Relaxed structures: Fm-3m LaSe(100) on F-43m BeS(100)

5 cells of LaSe(100) on 8 of BeS(100), with [031] along [001]; the film is strained by +1.1% and +1.1% in the plane and −0.2% along its normal. The learned potential PET-MAD placed the film on the substrate, for up to three pairs of terminations. DFT then relaxed up to 6 Å on each side of the interface, with the rest of the substrate held and the rest of the film rigid, and the same atoms of each slab alone.

The interface (64 Be, 20 La, 64 S and 20 Se atoms), relaxed in r2SCAN+rVV10:
168
Lattice="6.8798 6.8798 0 -6.8798 6.8798 0 0 0 43.2" pbc="T T F"
Be 0 0.002 6.917
Be -3.44 3.442 6.917
Be 3.44 3.442 6.917
Be 0 6.881 6.917
S -0.003 1.859 7.081
S 0 5.022 7.083
S -3.442 5.299 7.081
S 3.437 5.299 7.081
S -3.44 8.462 7.083
S 3.44 8.462 7.083
S -0.003 8.739 7.081
S 0 11.902 7.083
Be 1.719 1.719 8.334
Be -1.721 5.159 8.334
Be 1.721 5.157 8.335
Be 5.159 5.159 8.334
Be -1.719 8.596 8.335
Be 1.719 8.598 8.334
Be 5.16 8.596 8.335
Be 1.721 12.036 8.335
S -1.726 3.438 9.558
S 1.725 3.439 9.559
S -5.165 6.878 9.558
S -1.714 6.878 9.559
S 1.714 6.878 9.558
S 5.165 6.878 9.559
S -1.726 10.318 9.558
S 1.725 10.318 9.559
Be 0 0 10.777
Be -3.44 3.44 10.777
Be 0 3.44 10.768
Be 3.439 3.44 10.777
Be -3.439 6.88 10.768
Be 0 6.88 10.777
Be 3.44 6.88 10.768
Be 0 10.32 10.768
S 0 1.72 11.972
S -3.44 5.16 11.972
S 0 5.16 11.972
S 3.44 5.16 11.972
S -3.44 8.6 11.972
S 0 8.6 11.972
S 3.44 8.6 11.972
S 0 12.04 11.972
Be -1.72 1.72 13.188
Be 1.72 1.72 13.188
Be -5.16 5.16 13.188
Be -1.72 5.16 13.188
Be 1.72 5.16 13.188
Be 5.16 5.16 13.188
Be -1.72 8.6 13.188
Be 1.72 8.6 13.188
S -1.72 3.44 14.404
S 1.72 3.44 14.404
S -5.16 6.88 14.404
S -1.72 6.88 14.404
S 1.72 6.88 14.404
S 5.16 6.88 14.404
S -1.72 10.32 14.404
S 1.72 10.32 14.404
Be 0 0 15.62
Be -3.44 3.44 15.62
Be 0 3.44 15.62
Be 3.44 3.44 15.62
Be -3.44 6.88 15.62
Be 0 6.88 15.62
Be 3.44 6.88 15.62
Be 0 10.32 15.62
S 0 1.72 16.836
S -3.44 5.16 16.836
S 0 5.16 16.836
S 3.44 5.16 16.836
S -3.44 8.6 16.836
S 0 8.6 16.836
S 3.44 8.6 16.836
S 0 12.04 16.836
Be -1.72 1.72 18.053
Be 1.72 1.72 18.053
Be -5.16 5.16 18.053
Be -1.72 5.16 18.053
Be 1.72 5.16 18.053
Be 5.16 5.16 18.053
Be -1.72 8.6 18.053
Be 1.72 8.6 18.053
S -1.72 3.44 19.269
S 1.72 3.44 19.269
S -5.16 6.88 19.269
S -1.72 6.88 19.269
S 1.72 6.88 19.269
S 5.16 6.88 19.269
S -1.72 10.32 19.269
S 1.72 10.32 19.269
Be -3.436 3.458 20.472
Be 0.001 3.453 20.481
Be -6.866 6.874 20.465
Be -3.433 6.904 20.511
Be 0.004 6.872 20.481
Be 3.436 6.883 20.46
Be -3.443 10.285 20.494
Be -0.011 10.287 20.47
S 0.049 1.718 21.66
S 3.371 5.149 21.685
S -3.469 5.167 21.687
S -0.022 5.167 21.714
S 0.02 8.578 21.688
S 3.515 8.598 21.669
S -0.014 12.005 21.684
S -3.404 8.614 21.778
Be 5.106 5.35 22.696
Be 1.795 8.699 22.813
Be -1.601 1.652 22.893
Be -1.776 5.092 22.927
Be -5.183 5.203 22.935
Be 1.709 1.78 22.959
Be 1.667 5.22 22.969
Be -1.662 8.444 23.034
S -1.636 3.35 24.101
S 5.116 6.753 24.108
S -5.386 6.927 24.144
S 2.001 10.384 24.143
S 1.843 3.519 24.213
S -1.843 6.699 24.207
S 1.621 7.068 24.191
S -1.251 9.809 24.539
Be 3.471 7.755 24.746
Be 0.628 9.119 24.935
Be 0.046 3.898 25.007
Be -3.655 6.996 25.117
La -0.13 11.985 26.214
La -2.917 3.24 26.699
La 1.614 2.027 26.926
La -1.625 7.839 26.945
Se -0.058 4.821 26.997
Se -4.144 6.018 27.138
La 2.679 6.396 27.075
Se 1.106 9.138 27.175
Se 5.64 7.653 27.266
Se -2.783 10.658 27.284
Se 1.358 2.145 30.044
Se -2.787 3.503 29.975
Se -1.396 7.636 30.045
Se -0.01 11.785 30.019
La -0.023 4.879 30.121
La -4.142 6.278 30.138
Se 2.713 6.285 30.095
La 5.479 7.633 30.176
La 1.322 9.03 30.195
La -2.764 10.409 30.193
Se -0.025 4.887 33.127
Se -4.153 6.263 33.127
Se 5.478 7.639 33.127
Se 1.35 9.015 33.127
Se -2.777 10.391 33.127
La 1.35 2.137 33.166
La -2.777 3.513 33.166
La 2.726 6.265 33.166
La -1.402 7.641 33.166
La -0.026 11.768 33.166
La -0.026 4.891 36.017
La -4.153 6.267 36.017
La 5.478 7.643 36.017
La 1.35 9.019 36.017
La -2.778 10.395 36.017
Se 1.352 2.138 36.303
Se -2.776 3.514 36.303
Se 2.728 6.266 36.303
Se -1.4 7.642 36.303
Se -0.024 11.77 36.303

The strained slab of Fm-3m LaSe(100) alone (20 La and 20 Se atoms), relaxed in r2SCAN+rVV10:
40
Lattice="6.8798 6.8798 0 -6.8798 6.8798 0 0 0 22.4" pbc="T T F"
Se 0.002 4.859 6.492
Se -4.126 6.235 6.492
Se 5.506 7.61 6.491
Se 1.378 8.986 6.492
Se -2.75 10.362 6.493
La 1.377 2.107 6.792
La -2.75 3.482 6.793
La 2.755 6.235 6.792
La -1.374 7.609 6.792
La 0.003 11.738 6.792
La 0.001 4.855 9.625
La -4.126 6.231 9.624
La 5.505 7.608 9.624
La 1.379 8.984 9.625
La -2.75 10.36 9.626
Se 1.378 2.103 9.716
Se -2.75 3.48 9.717
Se 2.753 6.232 9.717
Se -1.374 7.608 9.716
Se 0.001 11.736 9.717
La 1.378 2.102 12.724
La -2.749 3.478 12.724
Se 0.003 4.853 12.685
Se -4.125 6.228 12.685
La 2.754 6.23 12.724
La -1.373 7.606 12.724
Se 5.507 7.604 12.685
Se 1.379 8.98 12.685
Se -2.749 10.356 12.685
La 0.003 11.734 12.724
La 0.003 4.857 15.575
La -4.125 6.233 15.575
La 5.506 7.609 15.575
La 1.379 8.985 15.575
La -2.749 10.36 15.575
Se 1.38 2.103 15.861
Se -2.748 3.479 15.861
Se 2.756 6.231 15.861
Se -1.372 7.607 15.861
Se 0.004 11.735 15.861

The interface (64 Be, 20 La, 64 S and 20 Se atoms), relaxed in r2SCAN+rVV10:
168
Lattice="6.8798 6.8798 0 -6.8798 6.8798 0 0 0 44.8" pbc="T T F"
S -0.003 5.164 6.549
S -3.443 8.604 6.549
S 3.437 8.604 6.549
S -0.003 12.043 6.549
Be -1.294 5.158 7.973
Be 1.286 5.158 7.974
Be -4.734 8.598 7.973
Be -2.154 8.598 7.974
Be 2.146 8.598 7.973
Be 4.726 8.598 7.974
Be -1.294 12.038 7.973
Be 1.286 12.038 7.974
S -1.725 3.438 9.067
S 1.719 3.438 9.065
S -5.164 6.878 9.067
S -1.72 6.878 9.065
S 1.715 6.878 9.067
S 5.159 6.878 9.065
S -1.725 10.318 9.067
S 1.719 10.318 9.065
Be -0.003 0.022 10.292
Be -0.002 3.416 10.288
Be -3.442 3.462 10.292
Be 3.437 3.462 10.292
Be -3.442 6.855 10.288
Be -0.003 6.902 10.292
Be 3.438 6.855 10.288
Be -0.002 10.295 10.288
S 0 1.721 11.508
S -3.44 5.16 11.508
S 0 5.157 11.485
S 3.44 5.161 11.508
S -3.44 8.597 11.485
S 0 8.6 11.508
S 3.44 8.597 11.485
S 0 12.036 11.485
Be -1.72 1.72 12.705
Be 1.72 1.72 12.705
Be -5.16 5.16 12.705
Be -1.72 5.16 12.705
Be 1.72 5.16 12.705
Be 5.16 5.16 12.705
Be -1.72 8.6 12.705
Be 1.72 8.6 12.705
S -1.72 3.44 13.921
S 1.72 3.44 13.921
S -5.16 6.88 13.921
S -1.72 6.88 13.921
S 1.72 6.88 13.921
S 5.16 6.88 13.921
S -1.72 10.32 13.921
S 1.72 10.32 13.921
Be 0 0 15.137
Be -3.44 3.44 15.137
Be 0 3.44 15.137
Be 3.44 3.44 15.137
Be -3.44 6.88 15.137
Be 0 6.88 15.137
Be 3.44 6.88 15.137
Be 0 10.32 15.137
S 0 1.72 16.354
S -3.44 5.16 16.354
S 0 5.16 16.354
S 3.44 5.16 16.354
S -3.44 8.6 16.354
S 0 8.6 16.354
S 3.44 8.6 16.354
S 0 12.04 16.354
Be -1.72 1.72 17.57
Be 1.72 1.72 17.57
Be -5.16 5.16 17.57
Be -1.72 5.16 17.57
Be 1.72 5.16 17.57
Be 5.16 5.16 17.57
Be -1.72 8.6 17.57
Be 1.72 8.6 17.57
S -1.72 3.44 18.786
S 1.72 3.44 18.786
S -5.16 6.88 18.786
S -1.72 6.88 18.786
S 1.72 6.88 18.786
S 5.16 6.88 18.786
S -1.72 10.32 18.786
S 1.72 10.32 18.786
Be 0 0 20.002
Be -3.44 3.44 20.002
Be 0 3.44 20.002
Be 3.44 3.44 20.002
Be -3.44 6.88 20.002
Be 0 6.88 20.002
Be 3.44 6.88 20.002
Be 0 10.32 20.002
S -0.02 1.723 21.231
S -3.427 5.164 21.229
S 0 5.159 21.218
S 3.425 5.153 21.228
S -3.441 8.6 21.207
S 0.022 8.599 21.23
S 3.439 8.601 21.219
S 0.001 12.039 21.202
Be 1.717 1.724 22.417
Be -5.164 5.17 22.416
Be -1.717 8.598 22.41
Be -1.716 12.026 22.411
Be 1.698 5.146 22.457
Be -1.698 5.168 22.455
Be 1.75 8.6 22.463
Be 5.129 8.604 22.461
S 5.123 6.84 23.649
S -5.178 6.892 23.636
S -1.701 10.306 23.633
S 1.696 3.407 23.683
S -1.735 3.457 23.707
S -1.696 6.911 23.667
S 1.734 6.862 23.699
S 1.755 10.359 23.666
Be -0.043 0.376 24.675
Be -0.031 2.928 24.739
Be 3.455 3.783 24.689
Be -3.447 6.547 24.684
Be 0.026 7.374 24.727
Be 0.034 9.934 24.683
Be -3.44 3.977 24.769
Be 3.442 6.356 24.755
S -0.1 1.598 26.21
S 3.448 5.021 26.219
S -3.408 5.327 26.226
S 0.076 8.69 26.204
La -4.207 6.488 28.864
La 5.451 7.947 28.883
La 1.229 9.266 28.903
La -2.883 10.73 28.881
Se -0.1 12.047 28.915
Se 1.335 2.454 29.094
Se -2.857 3.715 29.073
La -0.125 5.173 29.102
Se 2.634 6.609 29.062
Se -1.551 7.901 29.073
Se -0.108 5.17 32.041
Se -4.24 6.534 31.951
Se 5.41 7.915 31.959
Se 1.255 9.3 31.971
Se -2.854 10.685 31.96
La -0.104 12.049 32.041
La 1.276 2.424 32.086
La -2.854 3.784 32.075
La 2.639 6.553 32.073
La -1.493 7.916 32.078
Se 1.269 2.416 35.045
Se -2.859 3.792 35.045
Se 2.645 6.544 35.045
Se -1.483 7.92 35.045
Se -0.107 12.048 35.045
La -0.107 5.17 35.084
La -4.235 6.546 35.084
La 5.397 7.922 35.084
La 1.269 9.297 35.084
La -2.859 10.674 35.084
La 1.269 2.42 37.935
La -2.859 3.796 37.935
La 2.645 6.548 37.935
La -1.483 7.924 37.935
La -0.107 12.052 37.935
Se -0.105 5.171 38.22
Se -4.233 6.547 38.22
Se 5.398 7.923 38.22
Se 1.271 9.299 38.22
Se -2.857 10.675 38.22
